Relaxed structures from a DFT study of gaseous CoCp(PH3); name: (cyclopentadienyl)(phosphine)cobalt

They can include metastable forms and fragments. An ion may have rearranged or come apart. Learned potentials proposed many of the starting structures.

The neutral form of CoCp(PH3) (5 C, 1 Co, 8 H and 1 P atoms, triplet), relaxed in ωB97X-D3(BJ):
15
pbc="F F F"
Co -0.66 -0.519 0.068
C 1.382 -1.063 0.5
C 1.342 0.356 0.442
C 0.913 0.734 -0.866
C 0.688 -0.452 -1.616
C 0.976 -1.574 -0.774
H 1.689 -1.66 1.36
H 1.602 1.036 1.254
H 0.787 1.754 -1.23
H 0.37 -0.499 -2.658
H 0.956 -2.623 -1.071
P -2.171 0.774 0.934
H -2.749 0.544 2.206
H -3.384 1.096 0.279
H -1.741 2.097 1.172

The cation of CoCp(PH3) (5 C, 1 Co, 8 H and 1 P atoms, charge +1, quartet), relaxed in ωB97X-D3(BJ):
15
pbc="F F F"
Co -0.672 -0.306 -0.172
C 1.316 -0.924 0.533
C 1.385 0.474 0.277
C 1.053 0.691 -1.089
C 0.789 -0.58 -1.69
C 0.952 -1.582 -0.683
H 1.516 -1.411 1.488
H 1.634 1.246 1.006
H 1.016 1.657 -1.595
H 0.541 -0.756 -2.738
H 0.851 -2.659 -0.825
P -2.276 0.807 1.112
H -3.047 0.032 1.997
H -3.277 1.504 0.411
H -1.781 1.806 1.967

The anion of CoCp(PH3) (5 C, 1 Co, 8 H and 1 P atoms, charge -1, doublet), relaxed in ωB97X-D3(BJ):
15
pbc="F F F"
Co -0.635 -0.166 0.163
C 1.389 -1.017 0.513
C 1.675 0.365 0.326
C 1.247 0.734 -0.977
C 0.694 -0.419 -1.604
C 0.796 -1.517 -0.691
H 1.623 -1.601 1.405
H 2.116 1.034 1.069
H 1.301 1.734 -1.412
H 0.302 -0.464 -2.622
H 0.531 -2.555 -0.897
P -2.274 0.687 0.943
H -2.932 0.286 2.16
H -3.545 0.827 0.279
H -2.289 2.072 1.346

The neutral form of Co(PH3) (1 Co, 3 H and 1 P atoms, quartet), relaxed in ωB97X-D3(BJ):
5
pbc="F F F"
Co -0.923 0.596 -2.009
P 0.014 -0.005 0.032
H 0.234 -1.368 0.332
H 1.301 0.45 0.397
H -0.625 0.327 1.248

The cation of Co(PH3) (1 Co, 3 H and 1 P atoms, charge +1, triplet), relaxed in ωB97X-D3(BJ):
5
pbc="F F F"
Co -0.902 0.546 -1.914
P 0.031 -0.019 0.064
H 0.233 -1.387 0.3
H 1.307 0.5 0.331
H -0.669 0.361 1.219

The anion of Co(PH3) (1 Co, 3 H and 1 P atoms, charge -1, quintet), relaxed in ωB97X-D3(BJ):
5
pbc="F F F"
Co -1.505 0.024 0.186
P 0.816 -0.469 0.386
H 1.222 0.392 1.442
H 1.274 0.411 -0.634
H -1.807 -0.359 -1.381
